Relaxed structures: AlIn on amorphous Al2O3

The learned potential PET-MAD made the oxide and the electrode by melting and quenching. DFT then relaxed the atoms toward forces of 0.1 eV/Å.

A periodic stack of oxide and electrode (Al87In28O87), relaxed in r2SCAN:
202
Lattice="10.5 0 0 0 10.5 0 0 0 27.6223" pbc="T T T"
O 7.368 8.341 0.04
Al 9.719 3.24 0.423
O 1.687 5.856 0.524
O 6.745 5.605 0.648
Al 0.041 6.267 0.693
O 1.011 3.11 1.085
O 3.932 4.521 1.136
O 4.081 1.615 1.19
O 8.905 1.81 1.232
O 6.478 0.126 1.448
O 6.358 3.13 1.356
O 9.66 4.833 1.36
O 2.277 9.46 1.373
Al 4.689 10.307 1.493
Al 9.755 0.254 1.57
Al 7.07 8.917 1.741
Al 7.222 1.664 1.767
Al 4.684 3.1 1.933
Al 2.623 5.436 1.909
O 0.054 7.618 1.899
O 5.282 8.54 1.933
O 0.676 0.921 2.287
Al 6.789 5.786 2.415
Al 1.614 8.227 2.436
O 8.751 9.529 2.404
O 7.58 7.366 2.627
O 2.886 7.056 2.682
Al 1.145 2.759 2.822
Al 2.197 0.231 2.934
Al 9.374 4.621 3.109
Al 4.544 7.529 3.185
Al 9.213 7.809 3.177
O 3.973 10.456 3.189
O 1.975 4.499 3.287
O 7.65 4.491 3.283
O 5.278 5.926 3.313
O 7.274 1.758 3.49
O 5.064 3.279 3.639
O 10.184 3.197 3.792
O 9.694 6.139 3.782
O 1.376 9.353 3.836
O 2.211 1.801 3.86
Al 6.877 3.301 4.382
Al 4.608 4.627 4.727
O 4.648 8.4 4.72
Al 4.681 10.193 4.827
Al 7.731 0.86 4.942
O 9.626 8.238 4.91
O 9.525 0.536 4.976
Al 2.099 5.049 5.093
Al 0.133 9.634 5.143
O 6.292 0.048 5.313
Al 9.874 2.293 5.327
O 3.587 6.037 5.255
Al 9.779 6.487 5.543
Al 2.558 2.063 5.556
O 8.136 2.547 5.607
O 3.185 3.684 5.578
O 6.095 4.364 5.625
O 3.414 0.512 5.904
O 0.783 5.722 5.888
Al 4.288 7.394 6.149
O 0.881 2.341 6.304
O 8.396 5.874 6.315
O 0.9 9.897 6.694
Al 6.873 5.369 6.85
O 5.702 6.765 7.037
O 3.397 8.427 7.147
Al 2.645 9.95 7.214
Al 0.824 2.458 8.228
Al 0.174 10.191 8.441
In 10.09 7.476 8.617
Al 5.892 7.224 8.784
In 7.299 9.659 9.004
In 8.628 1.806 9.307
In 6.633 4.161 9.37
Al 2.687 0.749 9.498
In 3.217 3.567 9.505
In 9.895 4.553 9.509
In 5.467 1.536 10.191
In 1.757 6.077 10.196
Al 1.588 8.859 10.337
In 4.382 9.014 10.28
Al 4.522 5.908 10.516
In 8.019 6.688 10.504
Al 9.375 9.243 10.881
Al 0.534 0.897 11.081
Al 6.815 9.97 11.95
Al 2.758 2.474 11.996
In 9.541 2.971 12.345
In 6.746 4.564 12.389
Al 5.6 7.37 12.566
In 10.289 5.775 12.857
Al 0.658 8.584 12.996
In 2.948 6.128 13.082
Al 4.47 0.823 13.197
Al 8.324 7.898 13.24
Al 9.364 0.147 13.457
Al 3.244 8.898 13.567
Al 1.625 0.722 13.794
In 7.059 1.867 13.805
Al 4.312 3.537 14.021
Al 1.433 3.598 14.067
Al 5.851 9.209 14.465
Al 5.925 5.839 14.816
Al 8.643 6.28 15.488
Al 8.304 9.042 15.704
Al 10.464 1.978 15.76
Al 2.738 5.338 15.899
In 0.767 7.657 15.879
In 3.791 1.213 16.058
In 7.711 3.61 16.311
Al 0.161 4.617 16.384
In 3.623 8.208 16.394
Al 4.827 3.872 16.766
Al 6.024 9.73 17.135
In 8.405 0.855 17.244
In 1.019 10.409 17.267
In 6.625 7.01 17.452
In 2.058 3.093 17.919
In 9.455 8.25 18.24
In 3.848 6.048 18.352
In 5.68 1.74 18.483
In 9.092 5.256 18.503
In 3.467 9.962 18.789
Al 6.381 4.494 19.015
O 2.144 3.661 20.337
Al 2.499 5.359 20.641
O 6.671 4.79 20.811
O 3.486 8.462 20.806
Al 8.519 4.193 21.008
O 6.553 9.941 21.133
O 9.146 8.073 21.211
O 7.976 2.419 21.302
O 1.342 6.653 21.406
O 10.192 3.444 21.49
O 6.01 7.517 21.508
Al 4.979 9.056 21.472
Al 7.551 8.503 21.63
O 0.476 1.139 21.74
Al 1.433 2.821 21.706
Al 6.924 1.078 21.843
O 3.844 5.422 21.831
Al 5.572 5.802 21.757
Al 10.148 6.952 22.067
Al 9.435 1.853 22.228
Al 2.518 7.87 22.154
O 9.169 5.464 22.274
O 5.603 1.667 22.707
O 8.389 0.448 22.803
O 2.578 1.72 22.76
O 1.488 9.106 22.891
Al 1.43 0.375 22.984
O 1.565 4.289 23.029
O 4.375 9.679 22.954
Al 10.28 4.333 23.218
O 7.509 8.447 23.421
Al 4.133 1.978 23.512
O 6.047 5.718 23.515
Al 3.05 5.119 23.631
O 3.023 7.01 23.632
O 9.805 2.689 23.764
O 4.281 3.715 23.888
O 10.382 7.242 23.92
Al 6.452 7.301 24.227
Al 8.196 9.934 24.238
Al 5.866 4.213 24.486
Al 0.737 8.759 24.535
Al 4.969 9.916 24.538
O 0.637 0.115 24.587
O 7.235 3.108 24.606
O 9.658 4.853 24.884
O 6.624 10.412 24.924
O 4.183 0.971 25.039
O 5.084 8.159 24.983
Al 9.286 6.512 25.22
Al 9.041 3.17 25.298
O 9.318 9.013 25.29
O 3.008 5.478 25.446
Al 3.489 7.244 25.433
Al 6.988 1.543 25.451
O 8.711 1.17 25.579
O 7.46 6.732 25.58
O 2.13 8.531 25.869
Al 10.4 0.73 26.114
O 5.572 4.56 26.206
O 0.063 2.603 26.474
O 3.262 3.033 26.698
Al 4.328 1.51 26.842
O 6.026 2.046 26.783
O 1.641 0.735 26.929
O 8.361 3.65 26.948
Al 3.881 4.881 26.875
O 9.794 7.029 26.9
O 4.513 6.749 26.979
Al 8.983 8.644 26.986
Al 6.323 6.888 27.097
Al 1.71 2.478 27.221
Al 2.487 9.715 27.225
O 4.192 10.187 27.314
Al 6.688 3.89 27.416
O 9.878 10.074 27.548

A periodic stack of oxide and electrode (Al87In28O87), relaxed in r2SCAN:
202
Lattice="10.5 0 0 0 10.5 0 0 0 28.1426" pbc="T T T"
O 6.291 3.528 0.302
Al 2.953 5.841 0.294
O 9.11 4.543 0.358
Al 0.371 0.429 0.492
Al 5.822 1.823 0.543
O 6.546 6.013 0.494
O 2.874 4.12 0.585
O 4.051 1.395 0.719
O 1.787 9.807 0.914
Al 3.611 10.14 0.855
Al 2.734 2.538 1.094
O 1.122 6.082 1.107
Al 7.514 4.705 1.239
Al 5.73 7.54 1.226
Al 1.205 7.905 1.153
O 9.832 8.229 1.346
Al 10.222 5.222 1.575
O 4.133 6.59 1.619
O 4.998 9.361 1.661
O 10.203 1.077 1.996
O 6.282 1.377 2.185
O 8.835 6.074 2.368
O 8.091 9.697 2.641
O 6.67 7.578 2.711
Al 6.332 10.129 2.723
O 2.317 2.245 2.802
O 0.276 4.049 2.756
O 2.002 7.824 2.809
Al 8.54 7.93 2.813
O 7.426 4.064 2.865
Al 0.536 2.321 2.968
Al 3.301 6.535 3.228
Al 9.25 0.358 3.468
Al 6.664 2.621 3.581
O 2.72 4.935 3.774
Al 8.134 5.473 3.964
O 7.883 1.398 4.11
O 4.923 2.921 4.147
Al 1.13 8.326 4.236
O 10.25 9.42 4.233
Al 3.088 3.091 4.27
O 5.839 9.549 4.294
O 10.398 1.525 4.365
Al 0.891 4.89 4.372
O 8.433 7.307 4.534
Al 6.079 7.589 4.461
O 4.204 7.317 4.616
O 6.431 5.774 4.709
O 9.565 4.834 4.85
O 1.047 6.667 4.967
O 1.46 3.385 5.224
O 2.115 9.17 5.425
O 7.014 3.229 5.499
O 3.457 1.721 5.675
Al 7.965 1.652 5.929
Al 0.39 2.129 5.93
Al 5.141 2.399 5.92
Al 3.413 8.11 6.028
Al 5.919 9.832 6.038
Al 10.219 9.818 6.099
Al 6.463 4.791 6.168
O 6.603 8.158 6.178
O 8.705 0.085 6.258
O 6.222 1.038 6.374
Al 8.255 7.452 6.386
Al 2.788 0.265 6.474
O 0.977 0.584 6.613
O 9.38 2.753 6.639
Al 9.365 4.545 6.607
O 4.238 9.568 6.606
O 10.007 8.11 6.717
O 7.927 5.622 6.845
Al 0.798 6.819 6.776
O 5.085 3.931 6.952
O 0.201 5.328 7.328
O 2.481 7.251 7.309
Al 4.976 3.857 8.809
Al 2.752 7.125 9.168
In 3.453 1.253 9.302
In 7.423 8.227 9.275
Al 5.349 6.235 9.921
In 7.314 3.116 10.16
In 4.38 9.018 10.272
Al 3.123 4.841 10.545
In 0.509 6.095 10.462
In 9.411 1.294 10.817
In 1.274 2.815 10.82
In 6.551 0.316 10.938
In 8.241 5.525 11.271
Al 4.869 2.76 11.444
In 1.522 8.936 11.375
In 9.154 8.938 11.557
Al 6.478 7.736 11.954
Al 3.021 0.76 12.113
Al 4.992 5.458 12.485
In 2.401 6.524 12.982
Al 4.34 8.796 13.225
Al 2.965 3.499 13.431
In 0.095 4.67 13.351
Al 8.062 1.301 13.507
Al 5.216 0.951 13.724
In 0.506 1.609 13.721
In 6.267 3.639 14.124
In 8.213 6.534 14.057
Al 6.91 9.368 14.275
Al 9.757 9.494 14.319
In 2.142 9.775 14.798
Al 0.586 7.18 15.063
Al 8.824 3.288 15.242
In 3.746 7.176 15.681
In 3.887 3.817 16.063
Al 8.405 0.657 16.245
Al 8.369 8.242 16.34
In 1.08 2.745 16.435
In 6.495 5.803 16.483
In 5.418 0.982 16.58
Al 9.583 5.499 16.669
Al 1.759 5.669 17.251
In 5.545 8.677 17.792
In 2.815 10.276 17.83
Al 8.761 2.938 18.038
Al 10.428 0.408 18.084
In 0.436 8.148 18.051
Al 3.381 2.466 18.505
Al 4.631 5.093 18.572
Al 3.213 7.516 18.818
In 7.664 10.465 18.998
Al 7.293 4.89 19.128
In 8.131 7.542 19.082
Al 10.143 5.22 19.26
In 6.072 2.359 19.378
Al 0.653 2.596 19.424
Al 2.282 4.708 19.726
O 3.308 7.863 20.583
Al 10.403 0.329 20.848
O 0.432 2.067 21.188
O 6.484 7.228 21.36
O 0.732 9.311 21.383
O 2.128 4.864 21.495
Al 6.223 4.638 21.578
Al 4.755 7.247 21.557
O 5.922 2.88 21.676
Al 0.57 5.889 21.893
O 4.655 5.461 21.956
Al 2.35 8.705 21.994
O 9.176 0.022 22.114
O 9.575 7.015 22.15
Al 7.782 6.898 22.462
Al 9.721 8.824 22.549
Al 3.408 4.407 22.746
O 1.695 7.162 22.701
O 4.222 8.449 22.741
Al 0.691 2.788 22.801
O 7.271 5.267 23.037
O 6.865 0.468 23.06
Al 5.894 1.979 23.227
O 2.403 2.894 23.165
O 0.186 4.529 23.216
O 7.971 8.348 23.437
O 2.359 9.972 23.402
Al 8.569 1.128 23.549
O 10.36 1.556 23.831
O 4.701 3.428 23.89
O 4.518 0.88 24.016
O 7.529 2.647 23.979
O 10.412 9.163 24.131
Al 4.063 9.575 24.085
Al 7.079 9.633 24.174
O 3.186 5.407 24.292
Al 2.357 6.933 24.305
Al 1.025 0.062 24.483
Al 3.367 2.128 24.46
Al 7.424 4.313 24.539
Al 0.069 5.055 24.895
O 3.244 8.195 25.149
O 8.241 0.122 25.151
O 0.783 6.654 25.172
O 5.698 9.305 25.213
O 1.958 1.32 25.356
Al 4.298 4.548 25.403
O 8.888 4.814 25.452
Al 10.448 8.221 25.612
O 6.126 4.639 25.76
O 3.407 3.131 26.024
O 0.613 3.941 26.235
O 1.123 9.461 26.22
Al 1.792 2.63 26.543
O 9.216 7.786 26.687
Al 2.651 8.732 26.691
Al 8.238 0.8 26.767
O 8.832 2.339 26.92
Al 9.423 3.881 26.897
O 4.167 5.569 27.022
Al 5.792 9.598 26.962
O 4.047 9.622 27.347
O 6.507 0.71 27.416
Al 5.748 4.961 27.472
O 9.332 10.339 27.835
O 2.356 7.522 27.893
O 1.399 1.868 28.132
O 6.834 8.578 28.06
Al 8.728 8.644 28.068

A periodic stack of oxide and electrode (Al87In28O87), relaxed in r2SCAN:
202
Lattice="10.5 0 0 0 10.5 0 0 0 27.8671" pbc="T T T"
O 5.134 2.341 0.091
O 0.231 7.321 0.09
O 4.485 5.255 0.247
O 6.398 10.26 0.267
O 7.287 4.074 0.381
Al 6.29 8.56 0.423
O 0.881 1.565 0.596
Al 1.159 3.334 0.651
Al 5.613 3.956 0.691
O 7.982 8.018 0.808
Al 6.14 1.188 1.125
Al 2.91 5.219 1.068
O 0.892 9.528 1.222
O 4.917 8.135 1.38
Al 8.445 3.431 1.464
O 10.208 3.913 1.504
O 2.672 3.548 1.671
O 7.839 1.734 1.8
Al 0.777 7.809 1.869
O 2.067 6.472 1.953
Al 1.17 0.544 2.073
O 5.355 3.915 2.48
O 9.737 6.922 2.49
O 5.127 1.293 2.591
Al 8.119 7.676 2.652
O 2.718 0.912 2.771
Al 3.724 2.626 2.823
O 6.617 6.669 2.801
O 8.314 4.472 2.912
Al 9.967 5.184 2.876
Al 8.524 0.638 3.034
Al 5.036 7.533 2.982
O 7.973 9.436 3.132
O 10.312 0.778 3.179
Al 6.62 4.943 3.278
Al 4.17 0.106 3.491
O 4.06 6.234 3.693
O 1.363 8.058 3.735
Al 2.232 6.426 3.796
O 4.739 9.004 3.998
O 0.769 5.3 4.055
O 3.094 3.134 4.459
O 8.362 0.983 4.774
O 8.057 7.477 4.818
Al 10.286 0.713 5.036
O 6.799 4.914 4.982
Al 8.054 9.221 4.974
O 4.137 0.79 5.084
Al 0.778 8.701 5.294
O 9.74 9.514 5.276
O 1.471 10.335 5.543
O 0.163 2.33 5.59
Al 4.244 5.931 5.605
O 2.494 6.211 5.579
Al 4.27 2.58 5.798
Al 1.77 3.046 5.783
Al 5.192 8.959 5.847
Al 0.733 5.795 5.942
Al 7.851 6.084 5.869
O 6.725 9.887 5.93
O 9.451 5.309 6.015
O 5.287 7.249 6.001
O 5.909 2.228 6.217
Al 2.946 0.343 6.32
Al 7.382 1.249 6.315
O 4.662 4.33 6.268
Al 6.519 3.93 6.481
O 8.117 2.943 6.586
O 0.545 7.51 6.585
Al 9.753 3.617 6.695
O 2.838 2.045 6.801
O 1.044 4.275 6.781
O 3.931 9.553 7.015
O 7.128 5.412 7.387
Al 0.36 7.886 8.386
In 9.408 10.484 8.751
Al 4.145 9.514 8.854
Al 7.309 5.587 9.175
In 6.41 0.573 9.391
In 9.161 3.182 9.486
Al 8.674 7.815 9.763
Al 6.061 8.086 9.909
Al 1.74 9.691 9.949
Al 2.013 6.62 10.001
In 4.621 5.566 10.169
Al 10.005 5.669 10.448
In 3.639 1.44 10.502
In 1.964 3.815 10.462
In 6.285 3.189 10.643
Al 3.669 8.242 11.243
In 0.103 1.295 11.253
Al 8.041 9.871 11.285
Al 8.695 3.868 12.245
In 0.932 7.391 12.636
In 8.439 7.157 12.702
Al 2.033 10.097 12.684
Al 6.201 5.246 12.77
In 5.874 8.742 12.97
In 3.332 5.457 13.117
In 7.189 1.324 13.274
In 2.177 2.697 13.57
In 9.651 9.827 13.681
Al 0.235 4.97 13.869
In 4.338 0.614 14.116
Al 9.834 2.326 14.212
In 3.117 8.158 14.636
In 5.101 3.404 14.711
Al 8.082 4.979 14.694
Al 1.327 0.477 15.117
In 5.813 6.805 15.298
Al 7.677 2.641 15.916
In 9.351 7.541 15.933
In 7.211 9.961 15.884
In 2.335 4.843 15.987
Al 9.95 4.602 16.647
Al 10.214 1.786 17.015
In 3.956 10.127 17.24
In 1.623 7.491 17.488
Al 5.39 2.149 17.601
In 2.513 2.339 17.925
In 4.718 4.887 17.909
Al 1.263 10.283 17.876
Al 7.544 4.41 18.096
In 6.99 7.259 18.141
Al 7.929 1.554 18.314
In 9.202 9.374 18.436
Al 4.254 7.622 18.596
Al 6.303 10.051 18.825
Al 1.83 4.931 18.925
Al 9.7 6.27 18.895
Al 10.017 3.401 19.13
O 4.116 7.737 20.517
Al 7.83 3.921 20.696
O 5.857 10.268 20.665
O 2.41 5.042 20.832
O 9.4 3.059 20.853
Al 2.939 6.659 21.294
O 6.547 2.753 21.396
O 1.407 7.535 21.429
Al 4.619 9.214 21.386
O 1.278 2.278 21.517
O 3.03 10.107 21.493
Al 6.784 0.98 21.622
Al 9.237 6.633 21.632
O 0.246 10.447 21.747
O 3.662 2.571 21.764
Al 1.488 9.223 21.788
Al 10.078 1.787 21.92
Al 2.225 3.7 21.922
O 7.971 5.329 21.887
O 8.474 0.783 21.992
O 8.706 8.236 22.03
Al 2.579 1.198 22.094
Al 5.115 3.353 22.275
O 5.253 5.066 22.322
Al 9.239 9.765 22.498
O 5.073 8.752 23.015
O 3.084 6.702 23.101
O 6.072 0.792 23.239
Al 6.765 5.228 23.186
O 10.211 6.303 23.199
Al 1.334 7.101 23.482
O 1.407 8.86 23.543
O 10.212 2.44 23.638
O 2.168 3.841 23.732
O 2.08 0.935 23.783
O 7.329 3.678 24.001
Al 4.542 7.239 24
O 4.91 3.143 24.075
O 6.378 6.667 24.187
O 9.642 10.029 24.226
Al 5.475 9.943 24.417
Al 6.294 2.072 24.541
Al 8.887 3.066 24.648
Al 0.924 10.206 24.614
Al 1.373 2.363 24.657
Al 3.602 4.054 24.827
Al 9.875 5.984 24.946
O 7.098 9.361 25.129
O 7.949 1.637 25.315
O 4.167 5.703 25.318
O 1.042 6.54 25.257
O 4.287 8.661 25.27
Al 7.131 7.616 25.446
O 5.219 0.92 25.504
O 9.622 4.384 25.489
Al 8.509 10.456 25.518
O 0.591 1.2 25.809
O 2.953 2.784 25.945
O 8.801 7.199 25.883
O 1.393 9.345 26.139
Al 3.09 9.082 26.543
Al 4.061 1.522 26.688
Al 1.435 6.536 26.948
Al 4.533 6.514 26.856
O 6.064 7.409 26.868
O 9.412 9.869 26.986
O 3 7.374 27.199
Al 0.674 0.109 27.274
O 3.256 0.128 27.323
Al 9.258 8.121 27.432
O 1.686 4.884 27.646

A periodic stack of oxide and electrode (Al87In28O87), relaxed in r2SCAN:
202
Lattice="10.5 0 0 0 10.5 0 0 0 28.6741" pbc="T T T"
Al 3.606 1.536 0.204
O 4.526 3.058 0.175
O 5.59 7.78 0.344
Al 9.172 5.599 0.399
Al 1.952 5.795 0.367
O 4.986 0.212 0.537
Al 4.343 9.071 0.588
Al 6.165 3.452 0.705
O 8.562 3.891 0.694
Al 9.707 9.913 0.657
Al 6.707 0.278 0.895
O 0.308 5.323 0.899
O 9.727 1.122 1.017
O 7.049 1.976 1.043
O 8.104 6.739 1.008
O 1.072 9.851 0.991
O 2.103 7.388 1.169
Al 1.099 1.135 1.505
Al 6.486 6.671 1.478
O 5.702 5.04 1.57
Al 8.794 2.41 1.803
O 2.942 1.544 2.02
O 2.459 4.801 1.956
O 9.39 8.958 2.087
O 3.909 9.123 2.329
O 0.219 2.8 2.485
Al 0.757 4.503 2.46
Al 4.116 4.988 2.473
O 6.721 9.938 2.529
Al 2.764 7.804 2.735
O 6.746 7.353 3.128
Al 7.946 8.702 3.055
O 4.08 6.627 3.184
O 0.697 0.429 3.307
O 8.065 2.268 3.387
Al 0.102 9.281 3.373
Al 5.111 9.935 3.406
Al 3.574 2.218 3.514
O 4.491 3.773 3.69
O 5.033 1.159 3.874
O 0 5.092 3.86
O 1.449 8.185 3.856
Al 0.552 1.979 4.104
Al 5.401 7.172 4.295
Al 6.767 1.743 4.404
O 9.112 8.884 4.417
O 2.127 2.772 4.456
O 5.104 8.818 4.754
O 7.334 0.445 5.441
Al 5.067 4.147 5.43
O 5.73 5.823 5.367
O 2.237 5.962 5.433
Al 10.1 5.259 5.521
O 10.243 1.655 5.596
O 6.428 3.032 5.6
Al 1.458 7.493 5.609
Al 2.242 4.238 5.735
O 8.448 4.902 6.012
O 10.257 6.981 5.995
Al 9.052 8.282 6.082
Al 8.83 0.783 6.228
O 3.74 3.793 6.409
O 0.602 4.025 6.439
O 7.478 7.665 6.448
Al 7.098 5.995 6.564
O 1.635 8.882 6.61
Al 7.593 3.545 6.871
O 9.49 9.791 6.921
In 5.756 9.616 6.961
O 8.659 2.236 7.338
Al 0.008 2.544 7.295
O 6.668 4.761 7.742
Al 0.661 9.78 7.717
O 0.882 1.082 7.96
Al 1.678 1.374 9.614
In 3.382 3.558 9.844
In 0.121 3.82 10.021
In 10.09 8.565 10
In 5.978 4.882 10.084
In 6.897 7.96 10.12
In 1.812 6.363 10.678
In 2.788 9.38 10.651
In 7.925 2.76 10.905
In 10.381 0.839 11.657
In 4.408 1.434 11.706
In 9.133 5.979 11.677
Al 5.349 9.22 12.301
In 8.375 9.278 12.492
Al 0.628 8.325 12.64
In 2.212 3.809 12.691
Al 6.513 6.648 12.687
Al 9.877 3.364 12.943
In 3.663 6.79 12.94
In 5.321 4.039 13.207
In 7.054 1.36 13.31
Al 2.729 10.008 13.387
Al 0.49 5.862 13.898
Al 1.007 1.565 14.261
Al 3.664 1.995 14.537
In 7.938 4.824 14.46
Al 5.074 9.995 14.964
Al 2.11 7.954 15.089
In 10.092 9.683 15.087
In 7.142 7.983 15.231
Al 9.535 2.545 15.723
In 3.23 5.288 15.715
In 7.465 0.676 16.22
Al 2.668 10.429 16.187
In 9.903 6.06 16.536
Al 1.776 2.505 16.798
Al 4.284 8.1 16.83
In 4.805 2.913 16.971
Al 5.797 5.862 17.09
Al 7.588 3.821 17.158
Al 9.11 8.624 17.639
Al 5.139 0.106 17.828
Al 1.552 4.893 18.089
In 1.493 8.129 18.253
Al 6.627 8.37 18.443
In 10.358 0.474 18.466
Al 9.883 3.35 18.474
Al 8.052 6.014 18.822
Al 2.664 0.617 18.852
Al 3.701 6.055 18.918
In 7.476 1.43 19.237
Al 5.777 4.173 19.43
Al 3.274 3.174 19.602
Al 4.103 8.685 19.6
O 9.089 6.119 20.264
Al 5.862 6.631 20.345
In 4.914 0.747 20.767
Al 9.796 4.515 20.964
O 0.462 8.632 21.225
O 2.941 3.54 21.406
Al 9.891 7.281 21.383
O 0.078 2.919 21.617
Al 4.344 4.619 21.945
O 0.297 5.742 21.883
O 6.468 6.312 22.017
O 8.368 3.962 22.146
O 8.485 0.751 22.187
Al 1.685 2.655 22.321
O 8.515 8.029 22.279
Al 1.194 9.641 22.422
O 1.81 0.896 22.52
Al 9.124 2.32 22.453
O 3.397 5.925 22.757
Al 7.124 4.929 22.949
Al 8.673 9.699 22.905
Al 1.64 5.595 22.99
O 2.805 9.178 22.986
Al 3.47 0.463 23.229
O 5.607 4.004 23.219
Al 6.97 7.55 23.252
O 10.341 9.748 23.629
O 1.509 3.892 23.663
Al 3.348 7.635 23.776
O 5.221 7.889 23.798
O 3.594 2.278 23.915
O 1.502 7.057 23.94
O 7.281 9.269 23.998
O 9.517 2.312 24.189
O 7.663 6.109 24.273
Al 5.252 2.733 24.523
Al 5.672 9.345 24.731
O 4.277 10.396 24.723
O 6.722 1.903 24.978
Al 2.733 3.608 25.059
Al 10.393 3.455 25.26
O 10.177 5.22 25.253
Al 8.368 1.555 25.382
Al 10.496 9.502 25.352
O 2.424 5.337 25.594
Al 0.944 6.508 25.564
O 10.038 7.758 25.602
O 3.228 7.966 25.604
Al 8.759 6.415 25.738
O 1.394 2.712 25.927
O 4.377 3.58 25.863
O 8.975 10.401 25.942
O 1.421 10.225 26.115
Al 3.577 9.693 26.343
O 9.064 2.783 26.514
O 5.445 9.122 26.507
O 5.082 6.177 26.741
Al 3.274 6.497 26.674
O 7.653 7.67 26.657
Al 1.81 1.289 26.898
O 3.518 0.892 27.119
Al 5.976 7.593 27.198
Al 8.545 9.105 27.153
O 8.835 5.46 27.333
Al 4.742 4.39 27.392
O 1.494 6.898 27.411
Al 8.212 3.838 27.566
O 6.496 4.009 27.715
O 3.139 8.934 28.012
O 10.126 8.852 27.957
O 3.332 5.294 28.106
Al 1.421 8.508 28.47
O 1.73 1.763 28.591
O 7.901 9.931 28.594
